Relaxed crystal structures

CsNdO2 (P63/mmc), relaxed in r2SCAN+rVV10:
{"group": "P6_3/mmc", "cell": {"a": 3.668, "c": 13.689}, "sites": [["Cs", "2c", "1/3", "2/3", 0.25], ["Nd", "2a", 0, 0, 0], ["O", "4f", "1/3", "2/3", 0.5862]]}

CsScO2 (Pbca), relaxed in r2SCAN+rVV10:
{"group": "Pbca", "cell": {"a": 6.08, "b": 12.246, "c": 17.354}, "sites": [["Cs", "8c", 0.7512, 0.0078, 0.0623], ["Cs", "8c", 0.7969, 0.2585, 0.1861], ["Sc", "8c", 0.2545, 0.0047, 0.1885], ["Sc", "8c", 0.2836, 0.2604, 0.0631], ["O", "8c", 0.579, 0.2869, 0.0193], ["O", "8c", 0.1718, 0.3991, 0.1063], ["O", "8c", 0.4465, 0.981, 0.2788], ["O", "8c", 0.3004, 0.154, 0.1484]]}

CsScO2 (Cmce), relaxed in r2SCAN+rVV10:
{"group": "Cmce", "cell": {"a": 6.333, "b": 13.141, "c": 8.321}, "sites": [["Cs", "8f", 0, 0.3251, 0.0779], ["Sc", "8f", 0, 0.0598, 0.1444], ["O", "8f", 0, 0.0887, 0.9105], ["O", "8e", 0.25, 0.1171, 0.25]]}

CsScO2 (P21/c), relaxed in r2SCAN+rVV10:
{"group": "P2_1/c", "cell": {"a": 7.14, "b": 8.304, "c": 6.348, "beta": 112.77}, "sites": [["Cs", "4e", 0.6484, 0.0804, 0.3164], ["Sc", "4e", 0.1178, 0.1446, 0.0753], ["O", "4e", 0.1777, 0.912, 0.0657], ["O", "4e", 0.228, 0.2281, 0.3893]]}

LiNdO2 (P21/c), relaxed in r2SCAN+rVV10:
{"group": "P2_1/c", "cell": {"a": 5.746, "b": 6.084, "c": 5.73, "beta": 102.53}, "sites": [["Li", "4e", 0.1608, 0.6413, 0.1778], ["Nd", "4e", 0.2994, 0.0693, 0.197], ["O", "4e", 0.0726, 0.3697, 0.292], ["O", "4e", 0.4103, 0.7615, 0.4835]]}

KAcO2 (P21/c), relaxed in r2SCAN+rVV10:
{"group": "P2_1/c", "cell": {"a": 7.527, "b": 6.822, "c": 6.375, "beta": 109.13}, "sites": [["K", "4e", 0.1149, 0.663, 0.107], ["Ac", "4e", 0.3646, 0.0939, 0.1892], ["O", "4e", 0.174, 0.3185, 0.3054], ["O", "4e", 0.4144, 0.776, 0.4509]]}

NaAcO2 (P21/c), relaxed in r2SCAN+rVV10:
{"group": "P2_1/c", "cell": {"a": 6.37, "b": 6.649, "c": 6.106, "beta": 106.16}, "sites": [["Na", "4e", 0.1571, 0.6361, 0.1221], ["Ac", "4e", 0.2993, 0.073, 0.1866], ["O", "4e", 0.0724, 0.3593, 0.2857], ["O", "4e", 0.4397, 0.7606, 0.4706]]}

FrLuO2 (Pbca), relaxed in r2SCAN+rVV10:
{"group": "Pbca", "cell": {"a": 6.32, "b": 12.737, "c": 18.03}, "sites": [["Fr", "8c", 0.7512, 0.0068, 0.0623], ["Fr", "8c", 0.7946, 0.259, 0.1859], ["Lu", "8c", 0.2554, 0.0047, 0.1888], ["Lu", "8c", 0.2838, 0.2614, 0.0633], ["O", "8c", 0.5832, 0.2917, 0.0205], ["O", "8c", 0.1611, 0.4008, 0.1048], ["O", "8c", 0.4421, 0.9776, 0.2816], ["O", "8c", 0.3043, 0.1571, 0.1515]]}

CsErO2 (Pbca), relaxed in r2SCAN+rVV10:
{"group": "Pbca", "cell": {"a": 6.299, "b": 12.643, "c": 17.939}, "sites": [["Cs", "8c", 0.7546, 0.0084, 0.0613], ["Cs", "8c", 0.7939, 0.2628, 0.1846], ["Er", "8c", 0.2592, 0.0071, 0.1894], ["Er", "8c", 0.2836, 0.2641, 0.0643], ["O", "8c", 0.5816, 0.3001, 0.0178], ["O", "8c", 0.1475, 0.4064, 0.1019], ["O", "8c", 0.4385, 0.9747, 0.2855], ["O", "8c", 0.3159, 0.1651, 0.158]]}
